Relaxed structures from a DFT study of S substituting for Mo at the coincidence interface of tetragonal MoSi2(110) with Ti(0001)

They can include metastable forms and reference structures, such as a clean host or a free molecule. Learned potentials proposed many of the starting structures, and made any amorphous part.

A periodic cell (Mo23SSi48Ti36), relaxed in r2SCAN with the first 21 atoms held:
108
Lattice="9.0347 0 0 4.4959 7.8367 0 -0.3944 -0.2284 22.7739" pbc="T T T"
Ti 10.515 4.364 19.083
Ti 2.944 1.772 19.324
Ti 8.995 6.924 19.324
Ti 9.066 1.795 19.374
Ti 4.445 4.382 19.382
Ti 7.566 4.385 19.374
Ti 12.007 6.927 19.382
Ti 5.987 1.741 19.536
Ti 5.987 6.974 19.546
Si 1.507 1.673 21.552
Si 3.768 3.001 21.553
Si 8.192 3.019 21.574
Mo 10.505 4.358 21.635
Si 3.793 5.704 21.577
Si 8.194 5.726 21.552
Si 10.471 7.027 21.553
Mo 8.253 0.445 21.748
Mo 5.99 4.352 21.748
Mo 3.745 0.443 21.766
Si 5.981 1.738 21.974
Si 6.003 6.984 21.979
Si 7.528 0.01 1.148
Si 9.781 1.328 1.149
Si 5.251 3.94 1.148
Si 9.789 3.944 1.073
Si 7.516 5.238 1.149
Si 12.016 5.233 1.071
Si 3.038 0.034 1.229
Si 5.234 1.305 1.228
Mo 3.001 2.633 1.161
Mo 7.543 2.643 1.211
Mo 5.227 6.534 1.215
Mo 9.77 6.545 1.161
Mo 4.134 0.668 3.447
Mo 8.653 0.671 3.444
Si 1.886 1.988 3.415
Si 6.411 1.987 3.421
Si 4.111 3.283 3.414
Si 8.647 3.282 3.41
Mo 6.385 4.587 3.444
Mo 10.905 4.59 3.419
Si 4.12 5.893 3.431
Si 8.656 5.898 3.415
Si 6.361 7.191 3.44
Si 10.886 7.184 3.414
Si 5.234 1.305 5.621
Si 9.811 3.956 5.604
Si 3.024 0.025 5.71
Si 7.538 0.017 5.705
Si 0.74 1.313 5.705
Mo 3.003 2.627 5.7
Mo 7.522 2.63 5.692
Si 5.263 3.945 5.705
Si 2.974 5.229 5.697
Si 7.5 5.24 5.705
Mo 5.247 6.546 5.688
Mo 9.766 6.549 5.7
Si 6.314 1.93 7.769
Si 8.732 3.33 7.764
Mo 4.159 0.682 7.935
Mo 8.634 0.701 7.934
Mo 6.402 4.555 7.934
Mo 10.884 4.578 7.922
Si 4.163 5.918 7.896
Si 6.33 7.173 7.895
Si 1.867 1.979 8.015
Si 4.134 3.281 8.016
Si 8.639 5.886 8.017
Si 10.896 7.204 8.016
S 7.529 2.634 9.565
Si 2.962 -0.011 9.91
Si 3.029 5.261 9.913
Mo 2.996 2.637 10.215
Mo 5.246 6.545 10.161
Mo 9.772 6.539 10.215
Si 0.95 1.17 10.676
Si 4.965 1.15 10.704
Si 5.047 4.09 10.693
Si 7.481 5.494 10.675
Si 12.053 7.594 10.694
Si 10.062 4.102 10.76
Ti 7.537 2.64 12.113
Ti 3.005 0.015 12.393
Ti 3.008 5.249 12.414
Ti 6.042 0.076 12.731
Ti 4.569 2.619 12.73
Ti -0.016 0.068 12.762
Ti 1.435 2.585 12.751
Ti 6.045 5.202 12.762
Ti 8.95 5.212 12.751
Ti 3.021 1.632 14.844
Ti 8.862 1.804 14.843
Ti 7.475 4.204 14.842
Ti 10.628 4.43 14.841
Ti 8.911 7.061 14.844
Ti 6.101 1.81 14.854
Ti 4.411 4.418 14.876
Ti 12.021 6.879 14.876
Ti 6.101 7.04 14.864
Ti 1.488 2.596 17.027
Ti 8.985 5.251 17.027
Ti 6.031 0.052 17.148
Ti 4.543 2.619 17.149
Ti 3.031 5.263 17.105
Ti 0.054 -0.016 17.16
Ti 2.954 -0.014 17.17
Ti 7.475 2.604 17.189
Ti 6.007 5.305 17.159

A periodic cell (Mo23SSi48Ti36), relaxed in r2SCAN with the first 21 atoms held:
108
Lattice="9.0347 0 0 4.4959 7.8367 0 -0.3944 -0.2284 22.7739" pbc="T T T"
Ti 10.515 4.364 19.083
Ti 2.944 1.772 19.324
Ti 8.995 6.924 19.324
Ti 9.066 1.795 19.374
Ti 4.445 4.382 19.382
Ti 7.566 4.385 19.374
Ti 12.007 6.927 19.382
Ti 5.987 1.741 19.536
Ti 5.987 6.974 19.546
Si 1.507 1.673 21.552
Si 3.768 3.001 21.553
Si 8.192 3.019 21.574
Mo 10.505 4.358 21.635
Si 3.793 5.704 21.577
Si 8.194 5.726 21.552
Si 10.471 7.027 21.553
Mo 8.253 0.445 21.748
Mo 5.99 4.352 21.748
Mo 3.745 0.443 21.766
Si 5.981 1.738 21.974
Si 6.003 6.984 21.979
Si 9.809 3.921 1.085
Si 3 5.21 1.085
Si 3.062 0.011 1.24
Si 7.548 -0.011 1.156
Si 0.765 1.307 1.161
Si 5.26 1.284 1.241
Mo 3.023 2.611 1.16
Mo 7.564 2.621 1.216
Si 5.275 3.919 1.161
Si 7.539 5.216 1.154
Mo 5.249 6.513 1.217
Mo 9.791 6.524 1.161
Si 1.926 1.949 3.429
Si 4.154 3.238 3.427
Si 8.687 3.24 3.445
Mo 10.944 4.543 3.429
Si 4.161 5.852 3.438
Si 8.701 5.855 3.428
Si 10.925 7.144 3.428
Si 6.405 7.15 3.448
Mo 4.178 0.633 3.458
Mo 8.694 0.627 3.454
Si 6.453 1.945 3.457
Mo 6.428 4.549 3.454
Si 3.087 -0.038 5.702
Si 7.589 -0.038 5.736
Si 0.786 1.256 5.709
Si 5.326 1.259 5.701
Mo 3.065 2.566 5.717
Mo 7.582 2.569 5.716
Si 5.339 3.88 5.703
Si 9.839 3.881 5.69
Si 3.037 5.176 5.676
Si 7.574 5.173 5.729
Mo 5.309 6.488 5.696
Mo 9.826 6.491 5.699
Mo 10.971 4.495 7.92
Si 4.22 5.817 7.903
Si 6.432 7.109 7.906
Mo 4.236 0.595 7.962
Mo 8.701 0.568 8.013
Si 1.939 1.898 7.994
Si 6.49 1.905 8.01
Si 4.229 3.208 7.974
Si 8.731 3.196 8.003
Mo 6.492 4.516 7.992
Si 8.759 5.832 8.027
Si 10.937 7.092 8.028
Si 3.05 -0.048 9.976
Si 3.161 5.12 9.975
Mo 5.359 6.477 10.14
Mo 7.677 2.491 10.214
Mo 3.074 2.575 10.16
Si 9.883 4.002 10.246
Si 5.335 1.441 10.265
Si 7.464 5.063 10.346
Si 0.868 1.209 10.382
Si 12.156 7.703 10.351
Si 5.337 3.889 10.471
S 9.242 6.947 11.983
Ti 11.541 5.698 12.296
Ti 2.65 0.269 12.395
Ti 6.327 0.637 12.525
Ti 10.422 2.724 12.487
Ti 8.964 0.163 12.642
Ti 8.717 4.806 12.553
Ti 5.769 5.486 12.6
Ti 4.206 2.75 12.652
Ti 6.985 3.015 12.679
Ti 8.968 7.119 14.498
Ti 8.753 1.994 14.732
Ti 4.304 4.565 14.731
Ti 2.779 1.732 14.834
Ti 10.506 4.402 14.769
Ti 11.909 7.059 14.815
Ti 5.968 7.094 14.882
Ti 5.838 1.899 14.963
Ti 7.234 4.458 14.969
Ti 1.351 2.621 17.042
Ti 8.947 5.378 16.969
Ti 2.975 -0.023 17.105
Ti -0.007 0.11 17.113
Ti 5.891 0.078 17.109
Ti 4.43 2.764 17.119
Ti 2.988 5.309 17.056
Ti 7.444 2.611 17.201
Ti 5.87 5.342 17.181

A periodic cell (Mo23SSi48Ti36), relaxed in r2SCAN with the first 21 atoms held:
108
Lattice="9.0347 0 0 4.4959 7.8367 0 -0.3944 -0.2284 22.7739" pbc="T T T"
Ti 10.515 4.364 19.083
Ti 2.944 1.772 19.324
Ti 8.995 6.924 19.324
Ti 9.066 1.795 19.374
Ti 4.445 4.382 19.382
Ti 7.566 4.385 19.374
Ti 12.007 6.927 19.382
Ti 5.987 1.741 19.536
Ti 5.987 6.974 19.546
Si 1.507 1.673 21.552
Si 3.768 3.001 21.553
Si 8.192 3.019 21.574
Mo 10.505 4.358 21.635
Si 3.793 5.704 21.577
Si 8.194 5.726 21.552
Si 10.471 7.027 21.553
Mo 8.253 0.445 21.748
Mo 5.99 4.352 21.748
Mo 3.745 0.443 21.766
Si 5.981 1.738 21.974
Si 6.003 6.984 21.979
Si 9.791 3.944 1.08
Si 12.017 5.234 1.079
Si 3.044 0.037 1.235
Si 7.531 0.013 1.153
Si 5.241 1.309 1.238
Si 9.783 1.331 1.153
Mo 3.005 2.634 1.161
Mo 7.546 2.645 1.216
Si 5.256 3.941 1.153
Si 7.52 5.238 1.153
Mo 5.23 6.536 1.216
Mo 9.773 6.547 1.161
Mo 8.659 0.676 3.448
Si 1.891 1.994 3.416
Si 4.118 3.283 3.414
Si 8.651 3.284 3.443
Mo 6.393 4.589 3.448
Mo 10.906 4.59 3.43
Si 4.128 5.897 3.433
Si 8.664 5.899 3.416
Si 6.368 7.195 3.44
Si 10.89 7.189 3.414
Mo 4.144 0.674 3.458
Si 6.419 1.992 3.454
Si 3.026 0.026 5.707
Si 7.546 0.029 5.693
Si 0.744 1.322 5.693
Si 5.269 1.325 5.691
Mo 3.012 2.634 5.691
Mo 7.53 2.635 5.742
Si 5.278 3.946 5.693
Si 9.793 3.946 5.687
Si 2.989 5.237 5.68
Si 7.511 5.238 5.693
Mo 5.257 6.551 5.687
Mo 9.777 6.553 5.691
Mo 4.162 0.684 7.927
Mo 10.913 4.594 7.939
Si 4.169 5.921 7.902
Mo 8.667 0.672 7.994
Si 1.888 1.988 7.953
Si 6.404 1.982 8.034
Si 4.134 3.292 7.953
Si 8.652 3.284 8.04
Mo 6.394 4.597 7.994
Si 8.657 5.899 7.953
Si 6.32 7.166 7.958
Si 10.907 7.198 7.952
Si 3.011 0.017 9.951
Mo 3.011 2.647 10.135
Si 11.841 5.131 10.102
Mo 9.788 6.545 10.135
Si 7.455 0.12 10.231
Si 5.313 3.82 10.231
Si 0.813 1.25 10.281
Mo 7.522 2.629 10.276
Si 9.747 3.918 10.344
Si 7.482 5.334 10.282
Si 5.159 1.261 10.356
S 4.515 6.122 11.112
Ti 3.169 0.108 12.401
Ti 6.048 0.074 12.518
Ti 1.383 2.544 12.527
Ti 4.571 2.623 12.518
Ti 8.889 5.184 12.527
Ti 8.934 0.108 12.553
Ti 2.812 5.134 12.62
Ti 6.037 5.11 12.552
Ti 7.513 2.625 12.883
Ti 2.995 1.775 14.744
Ti 9.024 6.966 14.745
Ti 4.527 4.314 14.812
Ti 10.386 4.288 14.787
Ti 5.994 6.978 14.782
Ti 11.988 7.031 14.812
Ti 5.884 1.681 14.864
Ti 9.041 1.674 14.893
Ti 7.449 4.423 14.893
Ti 2.996 5.242 17.022
Ti 2.946 -0.02 17.073
Ti 1.498 2.585 17.061
Ti 8.982 5.264 17.06
Ti 0.05 -0.047 17.163
Ti 6.014 0.037 17.156
Ti 4.523 2.612 17.156
Ti 7.461 2.595 17.153
Ti 5.978 5.317 17.164

A periodic cell (Mo23SSi48Ti36), relaxed in r2SCAN with the first 21 atoms held:
108
Lattice="9.0347 0 0 4.4959 7.8367 0 -0.3944 -0.2284 22.7739" pbc="T T T"
Ti 10.515 4.364 19.083
Ti 2.944 1.772 19.324
Ti 8.995 6.924 19.324
Ti 9.066 1.795 19.374
Ti 4.445 4.382 19.382
Ti 7.566 4.385 19.374
Ti 12.007 6.927 19.382
Ti 5.987 1.741 19.536
Ti 5.987 6.974 19.546
Si 1.507 1.673 21.552
Si 3.768 3.001 21.553
Si 8.192 3.019 21.574
Mo 10.505 4.358 21.635
Si 3.793 5.704 21.577
Si 8.194 5.726 21.552
Si 10.471 7.027 21.553
Mo 8.253 0.445 21.748
Mo 5.99 4.352 21.748
Mo 3.745 0.443 21.766
Si 5.981 1.738 21.974
Si 6.003 6.984 21.979
Si 7.532 0.007 1.15
Si 5.252 3.937 1.147
Si 9.794 3.937 1.078
Si 7.519 5.234 1.145
Si 12.014 5.225 1.079
Si 3.043 0.031 1.228
Si 0.749 1.326 1.155
Si 5.234 1.298 1.224
Mo 3.003 2.629 1.169
Mo 7.55 2.642 1.212
Mo 5.228 6.53 1.216
Mo 9.774 6.539 1.168
Mo 8.658 0.664 3.447
Si 1.895 1.975 3.442
Si 6.439 2.004 3.399
Si 4.116 3.274 3.414
Si 8.658 3.276 3.442
Mo 6.382 4.584 3.438
Si 4.12 5.885 3.433
Si 8.656 5.88 3.41
Si 6.356 7.184 3.433
Si 10.896 7.169 3.411
Mo 4.14 0.665 3.453
Mo 10.909 4.568 3.455
Si 5.384 1.278 5.522
Si 2.999 -0.05 5.636
Si 7.531 0.018 5.714
Si 0.729 1.318 5.736
Mo 7.525 2.635 5.691
Si 9.789 3.917 5.706
Si 5.285 3.961 5.694
Si 2.977 5.226 5.696
Si 7.51 5.211 5.716
Mo 5.242 6.546 5.685
Mo 9.766 6.518 5.679
Mo 3.026 2.586 5.761
S 4.451 1.395 7.508
Mo 10.881 4.576 7.94
Si 4.123 5.983 7.92
Si 6.277 7.2 7.91
Mo 8.588 0.708 7.979
Si 6.524 2.143 8.043
Mo 6.38 4.658 7.976
Si 8.628 5.997 7.969
Si 10.883 7.126 7.997
Si 1.745 2.023 8.088
Si 8.632 3.372 8.088
Si 4.113 3.503 8.143
Si 3.163 0.185 9.59
Si 2.976 5.313 9.976
Mo 2.958 2.689 10.226
Mo 5.191 6.578 10.153
Mo 9.753 6.594 10.16
Mo 7.445 2.668 10.267
Si 0.793 1.257 10.445
Si 9.776 4.012 10.38
Si 7.441 5.427 10.403
Si 7.507 -0.005 10.454
Si 5.162 4.03 10.471
Si 5.125 1.294 10.567
Ti 2.919 0.02 12.148
Ti 2.994 5.289 12.405
Ti 1.417 2.638 12.575
Ti 6.049 5.246 12.641
Ti 8.915 5.233 12.578
Ti -0.019 0.1 12.656
Ti 6.003 0.105 12.654
Ti 4.563 2.639 12.67
Ti 7.508 2.635 12.828
Ti 2.979 1.666 14.745
Ti 10.56 4.423 14.748
Ti 8.892 7.054 14.737
Ti 4.438 4.421 14.817
Ti 6.057 7.031 14.791
Ti 11.997 6.953 14.816
Ti 6.003 1.763 14.94
Ti 8.987 1.776 14.91
Ti 7.469 4.353 14.907
Ti 1.508 2.622 17.035
Ti 9.001 5.275 17.033
Ti 2.959 0.001 17.104
Ti 3.022 5.272 17.063
Ti 0.038 -0.019 17.155
Ti 6.013 0.035 17.156
Ti 4.512 2.638 17.151
Ti 7.469 2.61 17.218
Ti 5.984 5.311 17.162

A slab (Mo23SSi48Ti36, net moment 10.1 μB), relaxed in r2SCAN with the first 21 atoms held:
108
Lattice="9.0347 0 0 4.4959 7.8367 0 0 0 33.43" pbc="T T F"
Ti 10.516 4.363 13.016
Ti 2.945 1.771 13.257
Ti 9.066 1.794 13.306
Ti 4.446 4.381 13.315
Ti 7.566 4.384 13.306
Ti 8.995 6.923 13.257
Ti 12.007 6.926 13.315
Ti 5.987 1.74 13.469
Ti 5.987 6.973 13.479
Si 1.507 1.672 15.484
Si 3.769 3 15.485
Si 8.193 3.018 15.507
Si 3.794 5.703 15.51
Si 8.194 5.725 15.484
Si 10.472 7.026 15.485
Mo 10.506 4.357 15.568
Mo 3.746 0.442 15.699
Mo 8.253 0.444 15.681
Mo 5.991 4.351 15.681
Si 5.982 1.737 15.907
Si 6.004 6.983 15.912
Ti 3 0.008 6.515
Ti 9.028 0.014 6.547
Ti 4.504 2.625 6.542
Ti 7.511 2.621 6.512
Ti 12.031 5.241 6.506
Ti 6.011 0.015 6.557
Ti 10.521 2.613 6.567
Ti 5.997 5.238 6.559
Ti 9.001 5.242 6.551
Ti 3.021 1.716 8.689
Ti 8.963 1.748 8.7
Ti 6.022 1.77 8.713
Ti 7.489 4.319 8.694
Ti 4.476 4.36 8.691
Ti 10.54 4.388 8.663
Ti 6.003 6.99 8.717
Ti 8.978 7.001 8.693
Ti 12.018 6.963 8.688
Ti 1.488 2.594 10.973
Ti 8.982 5.245 10.979
Ti 3.027 5.26 11.003
Ti 6.027 0.049 11.082
Ti 4.539 2.613 11.085
Ti 7.479 2.606 11.107
Ti 6.003 5.293 11.094
Ti 4.536 7.82 11.098
Ti 7.44 7.816 11.079
Si 9.396 3.714 17.792
Si 11.623 5.003 17.789
Si 4.844 1.077 17.947
Si 9.387 1.099 17.863
Mo 2.608 2.402 17.864
Mo 7.15 2.414 17.919
Si 4.859 3.709 17.863
Si 7.124 5.007 17.863
Mo 4.834 6.304 17.921
Mo 9.377 6.316 17.864
Si 7.14 7.64 17.947
Si 11.631 7.618 17.863
Mo 8.26 0.444 20.145
Si 1.491 1.759 20.126
Si 3.719 3.05 20.127
Mo 5.995 4.354 20.148
Mo 10.511 4.36 20.14
Si 8.266 5.665 20.124
Si 10.495 6.956 20.125
Mo 3.743 0.438 20.169
Si 6.016 1.755 20.161
Si 8.257 3.052 20.15
Si 3.732 5.666 20.154
Si 5.967 6.96 20.166
Si 4.861 1.083 22.408
Si 9.383 1.085 22.404
Mo 2.611 2.393 22.404
Mo 7.133 2.391 22.422
Si 4.866 3.715 22.391
Si 9.404 3.713 22.397
Si 7.115 5.015 22.391
Si 11.637 5.009 22.42
Mo 4.852 6.325 22.4
Mo 9.379 6.323 22.406
Si 7.111 7.623 22.438
Si 11.645 7.624 22.397
Mo 5.999 4.357 24.599
Mo 3.702 0.425 24.699
Mo 8.268 0.443 24.687
Si 1.488 1.749 24.701
Si 5.984 1.765 24.681
Si 3.724 3.039 24.656
Si 8.239 3.068 24.674
Mo 10.535 4.362 24.665
Si 8.275 5.665 24.669
Si 5.939 6.939 24.739
Si 10.507 6.963 24.659
Si 3.782 5.691 24.761
Mo 7.031 2.499 26.811
Si 4.793 3.832 26.813
Mo 9.472 6.357 26.819
Si 9.168 1.312 26.888
Mo 2.552 2.427 26.853
Si 9.382 3.795 26.948
Si 7.06 5.009 26.873
Si 11.628 4.954 26.931
Si 7.263 7.389 26.949
Si 11.5 7.818 26.891
Si 4.788 1.128 26.971
S 1.584 0.658 28.4

A slab (Mo23SSi48Ti36, net moment 10.1 μB), relaxed in r2SCAN with the first 21 atoms held:
108
Lattice="9.0347 0 0 4.4959 7.8367 0 0 0 33.43" pbc="T T F"
Ti 10.516 4.363 13.016
Ti 2.945 1.771 13.257
Ti 9.066 1.794 13.306
Ti 4.446 4.381 13.315
Ti 7.566 4.384 13.306
Ti 8.995 6.923 13.257
Ti 12.007 6.926 13.315
Ti 5.987 1.74 13.469
Ti 5.987 6.973 13.479
Si 1.507 1.672 15.484
Si 3.769 3 15.485
Si 8.193 3.018 15.507
Si 3.794 5.703 15.51
Si 8.194 5.725 15.484
Si 10.472 7.026 15.485
Mo 10.506 4.357 15.568
Mo 3.746 0.442 15.699
Mo 8.253 0.444 15.681
Mo 5.991 4.351 15.681
Si 5.982 1.737 15.907
Si 6.004 6.983 15.912
Ti 6.018 0.002 6.547
Ti 4.509 2.61 6.545
Ti 7.517 2.61 6.513
Ti 3.001 5.228 6.508
Ti 7.499 7.835 6.517
Ti 13.527 7.836 6.549
Ti 1.492 2.601 6.558
Ti 6.004 5.224 6.552
Ti 9.005 5.23 6.555
Ti 3.018 1.71 8.69
Ti 8.974 1.74 8.697
Ti 6.028 1.752 8.712
Ti 7.488 4.311 8.696
Ti 4.485 4.352 8.69
Ti 10.543 4.369 8.662
Ti 6.008 6.973 8.716
Ti 8.988 6.996 8.69
Ti 12.015 6.955 8.688
Ti 1.487 2.588 10.976
Ti 8.984 5.242 10.977
Ti 3.029 5.253 11.003
Ti 6.027 0.043 11.083
Ti 4.542 2.608 11.084
Ti 7.481 2.599 11.107
Ti 6.003 5.287 11.096
Ti 4.538 7.816 11.096
Ti 7.441 7.809 11.078
Si 9.394 3.713 17.788
Si 11.621 5.003 17.792
Si 4.845 1.078 17.945
Si 9.387 1.1 17.864
Mo 2.608 2.403 17.864
Mo 7.15 2.413 17.921
Si 4.859 3.71 17.863
Si 7.122 5.008 17.864
Mo 4.833 6.305 17.919
Mo 9.376 6.316 17.864
Si 7.141 7.641 17.949
Si 11.63 7.617 17.863
Mo 8.263 0.435 20.148
Si 1.492 1.762 20.128
Si 3.721 3.052 20.125
Mo 5.988 4.363 20.146
Mo 10.507 4.358 20.14
Si 8.263 5.665 20.125
Si 10.492 6.956 20.123
Mo 3.747 0.441 20.169
Si 6.017 1.758 20.166
Si 8.252 3.052 20.153
Si 3.729 5.663 20.152
Si 5.969 6.961 20.161
Si 4.873 1.096 22.438
Si 9.38 1.098 22.391
Mo 2.614 2.396 22.404
Mo 7.123 2.409 22.399
Si 4.875 3.708 22.405
Si 9.384 3.705 22.42
Si 7.112 5 22.397
Si 11.62 4.998 22.397
Mo 4.862 6.309 22.422
Mo 9.368 6.319 22.406
Si 7.127 7.629 22.408
Si 11.629 7.631 22.391
Mo 8.26 0.436 24.599
Mo 3.778 0.471 24.699
Si 1.5 1.753 24.656
Si 6.05 1.771 24.739
Si 3.732 3.05 24.702
Mo 10.494 4.34 24.665
Mo 5.987 4.356 24.689
Si 3.724 5.688 24.675
Si 8.252 5.658 24.66
Si 10.488 6.949 24.669
Si 5.976 6.995 24.68
Si 8.206 3.022 24.762
Si 9.318 1.218 26.814
Mo 9.293 6.255 26.819
Mo 4.819 6.452 26.811
Si 5.003 0.847 26.948
Mo 2.613 2.465 26.854
Si 9.433 3.686 26.929
Si 4.787 4.009 26.89
Si 11.56 5.058 26.949
Si 7.017 5.221 26.892
Si 11.663 7.675 26.875
Si 7.125 7.715 26.97
S 4.629 2.423 28.4

A slab (Mo23SSi48Ti36, net moment 10.1 μB), relaxed in r2SCAN with the first 21 atoms held:
108
Lattice="9.0347 0 0 4.4959 7.8367 0 0 0 33.43" pbc="T T F"
Ti 10.516 4.363 13.016
Ti 2.945 1.771 13.257
Ti 9.066 1.794 13.306
Ti 4.446 4.381 13.315
Ti 7.566 4.384 13.306
Ti 8.995 6.923 13.257
Ti 12.007 6.926 13.315
Ti 5.987 1.74 13.469
Ti 5.987 6.973 13.479
Si 1.507 1.672 15.484
Si 3.769 3 15.485
Si 8.193 3.018 15.507
Si 3.794 5.703 15.51
Si 8.194 5.725 15.484
Si 10.472 7.026 15.485
Mo 10.506 4.357 15.568
Mo 3.746 0.442 15.699
Mo 8.253 0.444 15.681
Mo 5.991 4.351 15.681
Si 5.982 1.737 15.907
Si 6.004 6.983 15.912
Ti 2.992 0.006 6.518
Ti 6.005 0.01 6.545
Ti 4.495 2.62 6.546
Ti 7.503 2.619 6.515
Ti 5.99 5.234 6.55
Ti 12.024 5.235 6.511
Ti 9.02 0.01 6.552
Ti 10.51 2.611 6.556
Ti 8.993 5.24 6.559
Ti 3.003 1.719 8.688
Ti 6.016 1.757 8.712
Ti 8.964 1.75 8.699
Ti 7.475 4.32 8.695
Ti 4.478 4.361 8.691
Ti 10.534 4.375 8.664
Ti 5.997 6.978 8.717
Ti 8.979 7.007 8.693
Ti 12.002 6.965 8.687
Ti 10.517 2.593 10.977
Ti 8.978 5.245 10.977
Ti 3.023 5.259 11.003
Ti 6.024 0.048 11.084
Ti 4.535 2.611 11.083
Ti 7.474 2.604 11.107
Ti 6 5.292 11.097
Ti 4.533 7.819 11.096
Ti 7.435 7.815 11.079
Si 9.395 3.712 17.786
Si 11.622 5.002 17.788
Si 4.843 1.076 17.943
Si 9.387 1.098 17.861
Mo 2.609 2.402 17.871
Mo 7.15 2.412 17.924
Si 4.86 3.71 17.862
Si 7.122 5.007 17.863
Mo 4.833 6.305 17.923
Mo 9.376 6.314 17.871
Si 7.141 7.64 17.946
Si 11.63 7.616 17.861
Si 1.494 1.759 20.125
Si 3.723 3.051 20.127
Si 8.252 3.051 20.145
Mo 10.509 4.356 20.142
Si 3.729 5.662 20.149
Si 8.261 5.662 20.127
Si 10.492 6.952 20.124
Mo 3.746 0.438 20.17
Mo 8.263 0.435 20.159
Si 6.018 1.757 20.155
Mo 5.989 4.362 20.155
Si 5.968 6.959 20.159
Si 4.864 1.083 22.407
Si 9.385 1.094 22.397
Mo 2.623 2.398 22.408
Mo 7.124 2.408 22.41
Si 4.88 3.714 22.418
Si 9.399 3.71 22.394
Si 7.103 5 22.418
Si 11.629 4.998 22.396
Mo 4.858 6.31 22.436
Mo 9.367 6.306 22.408
Si 7.121 7.62 22.411
Si 11.631 7.625 22.397
Mo 8.245 0.466 24.634
Si 6.016 1.705 24.631
Si 8.284 3.019 24.627
Mo 3.758 0.433 24.654
Si 1.529 1.756 24.67
Si 3.753 3.053 24.698
Mo 10.508 4.342 24.652
Si 8.238 5.65 24.698
Si 3.724 5.69 24.685
Si 10.469 6.933 24.67
Si 5.962 6.986 24.686
Mo 6.01 4.326 24.771
Mo 2.708 2.439 26.82
Mo 9.289 6.249 26.82
Mo 4.762 6.48 26.818
Si 9.375 1.202 26.859
Si 11.532 5.119 26.946
Si 11.54 7.688 26.858
Si 7.068 7.767 26.945
Si 4.761 0.938 27
Si 9.567 3.722 26.995
S 6.646 3.227 27.102
Si 4.614 4.001 27.08
Si 6.986 5.375 27.081
